Relaxed structures from a DFT study of these cases:
- an O vacancy with added N near the interface of amorphous Al2O3 on amorphous InGaZnO4
- an O vacancy near the interface of amorphous Al2O3 on amorphous InGaZnO4

They can include metastable forms and reference structures, such as a clean host or a free molecule. Learned potentials proposed many of the starting structures, and made any amorphous part.

A periodic cell (Al52Ga20In20NO157Zn20, net moment 1 μB), relaxed in r2SCAN:
270
Lattice="11 0 0 0 11 0 0 0 25.6374" pbc="T T T"
O 7.57 9.473 0.228
O 0.275 9.911 0.239
Ga 8.284 3.736 0.31
In 2.54 3.933 0.469
Zn 6.955 0.259 0.67
Zn 3.534 0.606 0.658
O 5.689 7.165 0.654
Ga 5.705 5.274 1.077
O 8.932 5.325 1.083
In 3.548 7.399 1.098
O 1.38 7.681 1.123
In 9.407 9.086 1.058
O 5.876 3.223 1.174
In 10.912 6.129 1.155
O 3.844 5.325 1.316
O 3.06 2.241 1.64
O 9.061 2.663 1.62
Zn 10.969 2.893 1.646
O 0.384 0.981 1.731
N 3.281 10.03 1.708
Zn 1.458 9.587 1.846
O 0.898 4.483 2.179
O 5.941 0.306 2.373
O 9.643 7.526 2.534
O 8.817 10.58 2.476
Ga 5.867 2.13 2.592
O 6.392 5.537 2.867
Zn 8.442 5.798 2.96
Ga 10.386 0.292 3.094
O 4.283 7.66 3.077
Ga 2.855 2.025 3.436
Zn 8.888 2.874 3.53
O 0.396 9.709 3.503
In 4.305 9.858 3.531
O 1.059 6.718 3.722
O 7.187 2.126 3.883
O 4.613 2.672 3.877
Zn 4.979 4.678 3.979
Ga 1.324 4.87 3.973
Ga 10.725 7.965 3.981
In 7.393 10.914 4.132
O 2.923 0.376 4.199
O 1.628 3.004 4.349
O 9.366 4.562 4.263
Zn 2.874 7.112 4.302
In 6.03 7.289 4.296
O 10.12 1.455 4.494
O 6.056 9.351 4.46
O 3.199 5.177 4.565
O 7.927 6.883 5.012
Zn 1.61 10.179 5.027
O 2.978 8.831 5.14
Ga 5.723 2.416 5.505
O 6.161 4.234 5.544
O 8.767 10.061 5.495
Zn 0.134 2.936 5.665
O 10.644 8.111 5.78
O 6.543 0.852 5.927
O 0.846 4.899 5.903
In 8.281 4.979 5.973
O 5.04 6.814 6.123
In 2.789 4.046 6.387
In 9.776 0.538 6.505
O 4.14 2.332 6.584
In 8.659 8.233 6.605
Zn 0.279 6.523 6.746
O 0.827 10.735 6.722
O 9.714 2.628 7.024
In 3.876 8.282 6.957
Zn 2.744 0.921 7.085
O 1.493 2.514 7.174
O 4.133 10.386 7.32
Zn 5.642 5.378 7.368
O 9.398 6.292 7.399
O 1.737 7.672 7.612
In 6.341 10.813 7.675
O 7.423 4.423 7.8
O 7.022 8.801 7.801
Ga 0.803 9.284 7.892
O 3.986 4.508 8.04
O 8.421 0.409 8.15
In 8.078 2.549 8.519
O 6.063 1.875 8.639
Ga 4.397 2.708 8.553
O 10.103 9.036 8.612
In 0.238 3.043 8.794
Zn 8.526 5.509 9.035
O 3.315 1.164 9.113
O 4.183 8.317 9.064
Ga 3.859 10.214 9.229
O 5.919 6.105 9.256
O 1.937 9.755 9.345
O 10.931 1.101 9.508
O 9.435 3.804 9.647
Zn 2.236 7.594 9.584
In 6.298 8.138 9.662
O 5.684 10.387 9.816
O 1.685 3.889 10.003
In 9.34 10.931 10.008
Zn 1.629 0.517 10.1
Ga 9.976 7.896 10.128
O 8.306 7.064 10.227
Ga 4.679 5.278 10.319
O 4.532 3.41 10.379
O 0.473 6.912 10.373
Zn 6.093 1.27 10.55
O 8.047 1.514 10.584
O 3.189 6.396 10.757
Ga 2.875 2.998 11.187
O 9.748 9.361 11.296
In 1.197 5.315 11.595
O 2.168 1.391 11.687
In 9.184 2.848 11.722
O 3.388 9.358 11.803
O 5.429 5.92 12
Zn 7.52 6.277 11.967
Ga 4.221 7.501 11.957
O 5.898 8.475 11.952
O 5.206 1.217 12.23
O 10.956 3.665 12.258
O 8.116 4.535 12.388
Zn 5.008 10.319 12.369
O 2.832 4.224 12.532
O 10.107 1.051 12.736
Ga 0.927 1.263 13.024
Ga 9.797 8.94 13.099
O 8.305 7.746 13.212
Ga 2.292 9.12 13.302
Zn 4.35 4.891 13.417
O 0.548 8.279 13.401
O 3.26 7.359 13.493
O 0.586 5.611 13.635
Ga 5.924 2.032 13.675
O 7.78 2.179 13.748
Ga 6.693 8.436 13.76
O 1.532 10.751 13.891
O 5.869 3.837 14.008
Al 0.061 3.992 14.049
Al 7.747 4.058 14.046
O 6.253 10.191 14.051
O 0.979 2.502 14.334
Al 0.654 6.988 14.635
O 9.491 9.935 14.594
In 9.309 1.068 14.77
O 9.435 3.799 14.832
O 7.469 5.582 15.025
O 3.126 9.242 15.089
O 5.739 7.611 15.213
O 4.129 5.702 15.33
Al 3.652 7.516 15.311
O 5.316 1.45 15.365
O 10.214 7.242 15.603
Al 1.954 10.446 15.628
O 1.981 6.786 15.733
Al 6.185 10.93 15.656
O 3.074 3.408 15.823
Al 5.829 5.694 15.815
Al 8.65 6.494 16.032
Al 1.412 2.524 16.076
O 0.669 4.27 16.079
Al 2.457 5.058 16.074
Al 9.837 8.98 16.066
O 7.826 0.314 16.209
O 2.252 1.001 16.303
Al 4.599 2.764 16.4
O 8.19 8.246 16.35
O 0.481 9.671 16.36
O 10.533 1.873 16.472
Al 9.821 3.578 16.656
O 5.747 4.105 16.765
O 5.535 9.754 16.786
Al 6.517 8.222 16.924
O 8.073 2.81 17.232
O 8.927 5.149 17.183
O 3.965 7.67 17.288
O 6.645 6.395 17.359
Al 7.28 4.326 17.613
O 2.739 10.17 17.702
Al 7.897 1.153 17.764
O 2.526 5.22 17.849
Al 4.198 9.315 17.845
O 4.299 1.941 17.92
Al 2.638 1.06 18.138
O 1.541 2.587 18.054
Al 0.994 9.591 18.071
Al 2.736 6.884 18.329
O 10.316 3.519 18.49
O 10.183 9.1 18.537
O 6.484 0.537 18.64
Al 10.881 1.794 18.624
Al 1.152 4.314 18.624
O 1.374 7.955 18.556
O 9.318 0.815 18.75
O 6.747 8.509 18.706
O 0.868 0.212 18.821
O 0.115 5.757 18.875
Al 7.201 6.793 19.138
Al 9.456 5.054 19.204
O 7.465 4.748 19.324
O 8.94 6.842 19.326
Al 10.694 7.446 19.264
Al 5.119 1.522 19.462
O 4.555 9.35 19.634
Al 9.475 10.301 19.646
Al 6.382 9.975 19.785
O 3.337 0.9 19.883
O 3.45 6.755 19.95
O 1.868 4.258 20.335
O 5.944 6.398 20.34
O 0.439 1.923 20.436
O 5.987 2.811 20.445
O 7.991 10.177 20.511
Al 0.969 0.205 20.705
Al 4.84 7.771 20.748
Al 6.151 4.633 20.776
O 2.07 9.765 20.843
O 5.568 0.36 20.874
O 9.768 4.718 20.936
Al 3.758 10.486 20.941
O 0.11 7.484 20.994
Al 2.944 5.483 21.056
O 10.444 10.363 21.074
Al 1.29 3.009 21.462
O 6.198 8.782 21.466
O 4.376 4.584 21.629
Al 6.596 1.666 21.809
Al 0.054 5.791 21.808
Al 1.667 8.179 21.765
O 3.609 8.249 22.021
Al 7.589 9.62 22.139
O 8.264 2.347 22.237
O 1.824 6.286 22.161
O 7.183 4.866 22.291
Al 8.866 4.201 22.381
O 0.997 0.475 22.517
O 2.69 2.467 22.478
O 0.434 3.982 22.631
O 3.869 10.942 22.757
Al 4.14 3.376 22.906
Al 10.612 10.244 22.865
O 6.987 0.111 23.007
O 9.06 9.08 22.991
O 5.611 2.41 23.116
O 9.784 5.947 23.087
Al 2.464 0.869 23.287
O 0.778 8.861 23.278
O 5.015 6.448 23.612
Al 4.148 7.927 23.649
Al 6.568 5.761 23.703
Al 5.349 10.842 23.746
Al 9.27 7.465 23.765
Al 8.707 1.725 23.857
O 10.001 0.536 24.179
O 9.305 3.548 24.194
O 7.572 7.162 24.199
Al 0.085 3.948 24.322
O 5.366 9.135 24.259
O 4.052 3.478 24.675
O 2.852 8.088 24.816
O 2.132 0.58 24.943
Al 5.717 2.659 25.01
Al 1.041 8.401 25.017
O 6.678 4.592 25.075
O 5.199 0.835 25.225
O 7.51 1.954 25.168
O 0.985 5.166 25.201
O 10.26 7.666 25.23
Al 6.55 8.216 25.213
O 0.568 2.598 25.349
Al 0.438 0.752 25.507

A periodic cell (Al52Ga20In20NO157Zn20, charge +1), relaxed in r2SCAN:
270
Lattice="11 0 0 0 11 0 0 0 25.6374" pbc="T T T"
O 7.585 9.556 0.249
O 0.273 9.953 0.242
Ga 8.265 3.871 0.352
Zn 6.974 0.365 0.527
Zn 3.537 0.536 0.631
In 2.535 3.979 0.594
In 3.589 7.759 0.74
O 5.706 7.302 0.779
O 1.403 7.724 1.029
In 9.421 9.116 1.102
Ga 5.669 5.422 1.218
O 8.943 5.4 1.204
In 10.963 6.164 1.222
O 5.848 3.405 1.269
O 3.736 5.65 1.49
N 3.495 9.758 1.467
O 3.133 2.218 1.648
O 8.982 2.697 1.622
Zn 10.892 2.859 1.613
O 0.439 0.988 1.744
Zn 1.611 9.665 1.778
O 6.056 0.456 2.233
O 0.93 4.359 2.186
Ga 6.03 2.227 2.625
O 9.74 7.572 2.582
O 8.988 10.53 2.616
O 6.293 5.726 3.033
Zn 8.519 5.905 3.091
In 4.656 10.082 3.13
Ga 10.571 0.254 3.172
Zn 3.02 6.48 3.212
Ga 2.996 1.96 3.447
O 1.099 6.545 3.528
O 0.623 9.681 3.505
Zn 8.99 2.83 3.562
O 4.731 2.627 3.915
O 7.292 2.066 3.969
Ga 1.241 4.702 4.018
Ga 10.947 7.937 3.953
O 3.916 8.038 3.962
O 6.331 9.33 4.059
O 3.209 0.271 4.169
Zn 5.118 4.641 4.226
O 9.447 4.539 4.268
In 7.698 10.912 4.285
O 1.709 2.841 4.383
O 10.145 1.404 4.523
O 3.238 5.017 4.494
In 6.153 7.368 4.532
Zn 1.947 10.039 4.937
O 8.068 6.821 5.077
O 2.989 8.328 5.088
Ga 5.789 2.254 5.539
Zn 0.183 2.67 5.684
O 6.301 4.059 5.662
O 10.835 7.987 5.748
O 8.954 10.06 5.764
O 6.545 0.651 5.936
O 0.857 4.733 5.888
In 8.411 4.888 6.028
O 5.214 6.637 6.223
In 2.82 3.883 6.311
O 4.165 2.173 6.551
O 1.102 10.557 6.644
Zn 0.412 6.389 6.723
In 8.869 8.147 6.693
In 10.001 0.365 6.982
Zn 2.826 0.744 7.046
In 3.942 7.999 7.028
O 9.745 2.506 7.099
O 1.537 2.381 7.182
O 4.177 10.127 7.282
O 9.556 6.171 7.422
Zn 5.743 5.192 7.476
O 1.882 7.481 7.611
In 6.443 10.683 7.734
O 7.083 8.653 7.768
Ga 0.954 9.103 7.805
O 7.546 4.393 7.875
O 3.999 4.383 7.962
O 8.424 0.31 8.418
O 10.229 8.856 8.431
Ga 4.386 2.607 8.515
O 6.064 1.81 8.585
In 8.082 2.491 8.566
In 0.287 2.977 8.775
O 3.366 1.015 9.055
Zn 8.681 5.456 9.081
O 4.248 8.168 9.138
O 10.956 0.888 9.177
Ga 3.908 10.062 9.207
O 5.941 5.98 9.331
O 1.986 9.611 9.322
Zn 2.251 7.502 9.64
In 6.366 8.031 9.647
O 9.53 3.744 9.684
O 5.713 10.308 9.812
Zn 1.651 0.423 9.966
O 1.678 3.852 10.014
Ga 10.017 7.903 10.053
O 8.353 7.034 10.208
In 9.387 0.163 10.391
O 4.514 3.331 10.363
Ga 4.703 5.2 10.407
O 0.475 6.867 10.372
Zn 6.021 1.251 10.514
O 7.928 1.689 10.643
O 3.182 6.295 10.816
Ga 2.866 2.954 11.184
O 9.75 9.318 11.242
O 2.105 1.343 11.565
In 1.19 5.272 11.615
In 9.147 2.978 11.736
O 3.407 9.328 11.772
Zn 7.514 6.347 11.99
Ga 4.224 7.463 11.973
O 5.913 8.418 11.983
O 5.415 5.875 12.065
O 5.203 1.177 12.232
O 10.1 0.961 12.299
O 10.991 3.586 12.319
Zn 5.026 10.278 12.35
O 8.14 4.631 12.447
O 2.8 4.119 12.586
Ga 0.85 1.247 12.886
Ga 9.794 8.947 13.06
O 8.305 7.781 13.238
Ga 2.28 9.127 13.259
O 0.531 8.291 13.378
Zn 4.334 4.815 13.45
O 3.219 7.373 13.483
O 0.489 5.616 13.601
Ga 5.982 1.977 13.654
O 7.859 2.175 13.718
Ga 6.684 8.449 13.796
O 1.497 10.768 13.804
O 5.889 3.778 13.981
Al 0.007 3.99 14.107
Al 7.713 4.097 14.073
O 6.264 10.212 14.06
O 0.587 2.268 14.378
O 9.496 10.028 14.521
Al 0.609 6.996 14.603
In 9.355 1.136 14.831
O 9.364 3.839 14.887
O 7.406 5.629 15.028
O 3.064 9.269 15.068
O 5.69 7.643 15.225
O 4.093 5.712 15.304
Al 3.596 7.54 15.295
O 5.335 1.47 15.36
O 10.173 7.296 15.573
Al 1.884 10.483 15.56
O 3.025 3.39 15.734
O 1.935 6.785 15.698
Al 6.193 10.954 15.668
Al 5.778 5.761 15.835
O 0.663 4.263 15.927
Al 2.425 5.054 16.026
Al 8.614 6.539 16.011
Al 9.788 9.042 16.008
Al 1.332 2.521 16.069
O 7.836 0.349 16.23
O 2.188 1.018 16.275
O 8.141 8.301 16.305
O 0.415 9.742 16.333
Al 4.565 2.785 16.364
O 10.459 1.924 16.585
Al 9.708 3.61 16.705
O 5.689 4.154 16.754
O 5.501 9.79 16.78
Al 6.48 8.265 16.933
O 8.878 5.211 17.185
O 3.902 7.709 17.249
O 8.003 2.875 17.257
O 6.6 6.44 17.373
Al 7.209 4.401 17.634
O 2.684 10.222 17.703
Al 7.853 1.21 17.782
O 2.458 5.238 17.798
Al 4.136 9.36 17.806
O 4.244 1.988 17.895
O 1.5 2.645 18.023
Al 2.586 1.102 18.126
Al 0.937 9.66 18.052
Al 2.662 6.914 18.275
O 10.282 3.596 18.496
O 1.319 8.01 18.506
O 10.141 9.174 18.541
O 6.425 0.604 18.625
Al 10.828 1.853 18.618
Al 1.128 4.352 18.662
O 6.709 8.559 18.708
O 0.818 0.28 18.813
O 9.258 0.892 18.788
O 0.098 5.81 18.898
Al 7.173 6.847 19.149
Al 9.424 5.12 19.214
Al 10.656 7.513 19.242
O 7.428 4.816 19.341
O 8.911 6.903 19.302
Al 5.058 1.596 19.46
O 4.511 9.423 19.59
Al 9.421 10.364 19.652
Al 6.327 10.055 19.764
O 3.282 0.97 19.877
O 3.415 6.786 19.877
O 1.862 4.3 20.345
O 5.905 6.464 20.339
O 0.414 2.011 20.427
O 5.917 2.895 20.459
O 7.93 10.231 20.499
Al 0.917 0.29 20.703
Al 4.794 7.843 20.654
Al 6.099 4.711 20.807
O 2.008 9.846 20.841
O 5.513 0.439 20.863
O 9.726 4.792 20.944
Al 3.708 10.545 20.922
Al 2.901 5.568 21.041
O 0.045 7.572 20.973
O 10.384 10.467 21.077
Al 1.256 3.076 21.49
O 6.121 8.85 21.462
O 4.328 4.705 21.681
Al 6.528 1.767 21.84
Al 10.997 5.885 21.797
Al 1.585 8.267 21.751
O 3.572 8.308 21.912
O 1.764 6.376 22.124
Al 7.509 9.703 22.128
O 8.207 2.458 22.274
O 7.131 4.967 22.324
Al 8.826 4.321 22.407
O 0.944 0.575 22.52
O 2.655 2.563 22.541
O 0.394 4.066 22.646
O 3.816 10.994 22.744
Al 10.526 10.345 22.859
O 6.904 0.196 22.996
Al 4.08 3.512 22.972
O 8.972 9.175 22.991
O 5.554 2.553 23.147
O 9.72 6.048 23.067
O 0.647 8.941 23.237
Al 2.424 0.935 23.287
Al 4.131 8.028 23.521
Al 6.527 5.851 23.747
O 4.971 6.55 23.727
Al 5.286 10.921 23.744
Al 9.22 7.565 23.764
Al 8.694 1.861 23.884
O 9.943 0.614 24.193
O 9.287 3.662 24.236
O 7.531 7.249 24.23
Al 0.09 3.987 24.346
O 5.316 9.208 24.278
O 2.719 8.142 24.538
O 4.033 3.651 24.761
O 2.119 0.616 24.944
Al 5.684 2.787 25.047
Al 0.952 8.45 24.958
O 6.655 4.722 25.148
O 5.167 0.948 25.195
O 7.462 2.086 25.17
O 10.21 7.715 25.235
Al 6.536 8.316 25.24
O 0.527 2.609 25.348
O 0.989 5.179 25.26
Al 0.426 0.775 25.506

A periodic cell (Al52Ga20In20NO157Zn20, charge +1), relaxed in r2SCAN:
270
Lattice="11 0 0 0 11 0 0 0 25.6374" pbc="T T T"
O 7.575 9.486 0.232
Ga 8.285 3.746 0.306
O 0.265 9.92 0.253
In 2.563 3.967 0.478
Zn 6.933 0.256 0.662
Zn 3.511 0.535 0.674
O 5.713 7.193 0.679
Ga 5.699 5.307 1.087
O 8.957 5.323 1.09
In 3.573 7.512 1.103
O 1.371 7.69 1.119
In 9.405 9.082 1.073
O 5.854 3.23 1.184
In 10.933 6.135 1.156
O 3.839 5.396 1.314
O 3.085 2.223 1.607
O 9.067 2.67 1.616
Zn 10.975 2.897 1.639
N 3.335 9.839 1.566
O 0.398 0.982 1.743
Zn 1.477 9.636 1.843
O 0.925 4.473 2.182
O 5.9 0.287 2.381
O 8.819 10.583 2.495
Ga 5.846 2.122 2.587
O 9.647 7.524 2.553
O 6.405 5.535 2.883
Zn 8.457 5.794 2.959
Ga 10.392 0.294 3.102
O 4.331 7.645 3.117
Ga 2.86 2.019 3.4
In 4.358 9.832 3.435
Zn 8.875 2.866 3.521
O 0.415 9.713 3.502
O 1.079 6.716 3.729
O 7.178 2.103 3.865
O 4.606 2.667 3.884
O 2.943 0.315 4.043
Zn 4.994 4.677 3.985
Ga 1.351 4.864 3.968
Ga 10.747 7.968 3.984
In 7.408 10.909 4.15
O 9.366 4.546 4.262
Zn 2.891 7.114 4.305
In 6.064 7.286 4.336
O 1.659 2.983 4.358
O 10.121 1.46 4.502
O 6.065 9.354 4.465
O 3.214 5.174 4.573
O 7.952 6.875 5.05
Zn 1.656 10.184 5.008
O 3.009 8.835 5.132
Ga 5.705 2.395 5.512
O 8.785 10.057 5.512
O 6.163 4.211 5.564
Zn 0.129 2.938 5.654
O 10.668 8.109 5.789
O 6.558 0.853 5.937
O 0.85 4.884 5.886
In 8.314 4.966 5.984
O 5.058 6.802 6.15
In 2.791 4.022 6.377
In 9.788 0.544 6.512
O 4.122 2.299 6.588
In 8.687 8.232 6.631
Zn 0.301 6.51 6.736
O 0.86 10.737 6.702
O 9.703 2.64 7.024
In 3.887 8.281 6.957
Zn 2.708 0.909 7.138
O 1.478 2.516 7.183
O 4.134 10.38 7.337
Zn 5.654 5.359 7.369
O 9.429 6.272 7.413
O 1.755 7.66 7.601
In 6.339 10.803 7.677
O 7.429 4.432 7.808
O 7.028 8.793 7.807
Ga 0.809 9.268 7.859
O 3.991 4.49 8.035
O 8.42 0.407 8.149
In 8.07 2.541 8.52
O 6.059 1.869 8.641
Ga 4.391 2.691 8.555
O 10.105 9.024 8.583
In 0.225 3.042 8.798
Zn 8.544 5.501 9.044
O 3.306 1.155 9.131
O 4.181 8.303 9.076
Ga 3.856 10.2 9.245
O 5.91 6.093 9.257
O 1.929 9.743 9.332
O 10.929 1.089 9.486
Zn 2.233 7.592 9.575
O 9.422 3.792 9.66
In 6.3 8.132 9.663
O 5.683 10.377 9.82
O 1.665 3.886 10.019
In 9.334 10.928 10.002
Zn 1.613 0.493 10.108
Ga 9.976 7.896 10.109
O 8.306 7.06 10.222
Ga 4.66 5.265 10.305
O 4.518 3.401 10.379
O 0.471 6.91 10.354
Zn 6.087 1.256 10.55
O 8.038 1.504 10.586
O 3.175 6.386 10.757
Ga 2.864 2.985 11.182
O 9.751 9.358 11.28
In 1.191 5.33 11.591
O 2.147 1.387 11.685
In 9.163 2.829 11.739
O 3.386 9.359 11.796
Ga 4.214 7.501 11.95
O 5.419 5.901 11.99
Zn 7.52 6.288 11.968
O 5.896 8.456 11.952
O 5.197 1.214 12.228
O 10.916 3.703 12.269
O 8.115 4.545 12.389
Zn 5.007 10.314 12.376
O 2.833 4.224 12.528
O 10.11 1.057 12.737
Ga 0.929 1.246 13.04
Ga 9.796 8.938 13.086
O 8.302 7.749 13.204
Ga 2.294 9.122 13.302
Zn 4.351 4.894 13.417
O 0.549 8.281 13.389
O 3.261 7.357 13.488
O 0.601 5.62 13.628
Ga 5.926 2.029 13.666
O 7.784 2.186 13.733
Ga 6.694 8.437 13.766
O 1.533 10.745 13.903
O 5.872 3.838 13.988
O 6.25 10.193 14.048
Al 0.061 4.011 14.075
Al 7.745 4.067 14.053
O 0.993 2.52 14.312
Al 0.656 6.997 14.63
O 9.486 9.936 14.579
In 9.301 1.064 14.771
O 9.426 3.815 14.833
O 7.46 5.591 15.024
O 3.131 9.243 15.082
O 5.737 7.617 15.216
O 4.13 5.704 15.321
Al 3.655 7.52 15.309
O 5.319 1.459 15.358
O 10.211 7.243 15.591
Al 1.962 10.44 15.646
O 1.982 6.792 15.728
Al 6.179 10.934 15.655
O 3.073 3.414 15.818
Al 5.827 5.71 15.825
Al 8.649 6.496 16.03
Al 9.834 8.982 16.049
Al 1.409 2.53 16.067
O 0.664 4.278 16.051
Al 2.454 5.063 16.069
O 7.822 0.317 16.206
O 2.249 1.008 16.297
O 8.19 8.249 16.346
O 10.53 1.882 16.446
Al 4.596 2.769 16.399
O 0.472 9.671 16.359
Al 9.808 3.578 16.657
O 5.747 4.111 16.756
O 5.532 9.759 16.787
Al 6.519 8.232 16.93
O 8.07 2.815 17.228
O 8.924 5.155 17.184
O 3.962 7.671 17.285
O 6.643 6.402 17.364
Al 7.276 4.33 17.616
O 2.729 10.169 17.681
Al 7.894 1.157 17.764
O 2.513 5.224 17.844
Al 4.192 9.318 17.842
O 4.295 1.946 17.916
O 1.534 2.593 18.048
Al 2.633 1.065 18.134
Al 0.982 9.594 18.073
Al 2.733 6.888 18.326
O 10.314 3.523 18.486
O 10.181 9.104 18.549
O 6.481 0.545 18.64
Al 10.882 1.798 18.635
Al 1.153 4.314 18.635
O 1.369 7.957 18.555
O 9.32 0.819 18.744
O 6.75 8.516 18.709
O 0.871 0.217 18.821
O 0.113 5.755 18.892
Al 7.199 6.799 19.143
Al 9.448 5.052 19.212
O 7.464 4.751 19.326
O 8.941 6.844 19.333
Al 10.691 7.45 19.262
Al 5.114 1.529 19.462
O 4.549 9.357 19.629
Al 9.469 10.309 19.65
Al 6.379 9.983 19.787
O 3.332 0.905 19.878
O 3.45 6.755 19.944
O 1.869 4.26 20.341
O 5.943 6.403 20.343
O 0.44 1.929 20.439
O 5.977 2.819 20.45
O 7.986 10.193 20.515
Al 0.969 0.21 20.709
Al 4.838 7.778 20.741
Al 6.146 4.639 20.783
O 2.07 9.772 20.849
O 5.56 0.367 20.874
O 9.76 4.714 20.944
Al 3.759 10.496 20.941
O 0.112 7.48 20.997
Al 2.945 5.488 21.054
O 10.445 10.366 21.075
Al 1.292 3.01 21.472
O 6.192 8.791 21.461
O 4.372 4.594 21.637
Al 6.586 1.672 21.814
Al 0.045 5.781 21.82
Al 1.669 8.196 21.779
O 3.608 8.245 22.017
Al 7.581 9.628 22.14
O 8.253 2.349 22.241
O 1.815 6.298 22.154
O 7.174 4.868 22.301
Al 8.851 4.197 22.387
O 0.991 0.485 22.522
O 2.69 2.47 22.489
O 0.438 3.992 22.635
O 3.863 10.943 22.76
Al 4.138 3.384 22.914
Al 10.601 10.252 22.868
O 6.981 0.118 23.012
O 9.054 9.085 22.987
O 5.602 2.408 23.127
O 9.777 5.953 23.09
Al 2.461 0.87 23.294
O 0.764 8.87 23.28
O 5.013 6.451 23.633
Al 4.151 7.931 23.645
Al 6.568 5.767 23.715
Al 9.265 7.473 23.767
Al 5.342 10.848 23.75
Al 8.689 1.721 23.861
O 9.99 0.536 24.182
O 9.298 3.549 24.194
O 7.57 7.172 24.199
Al 0.083 3.941 24.327
O 5.366 9.14 24.258
O 4.055 3.498 24.681
O 2.833 8.092 24.785
O 2.125 0.573 24.951
Al 5.703 2.66 25.024
Al 1.027 8.406 25.023
O 6.683 4.609 25.098
O 5.184 0.832 25.238
O 7.497 1.96 25.179
O 0.986 5.157 25.203
O 10.25 7.674 25.233
Al 6.556 8.229 25.214
O 0.554 2.589 25.349
Al 0.425 0.754 25.507
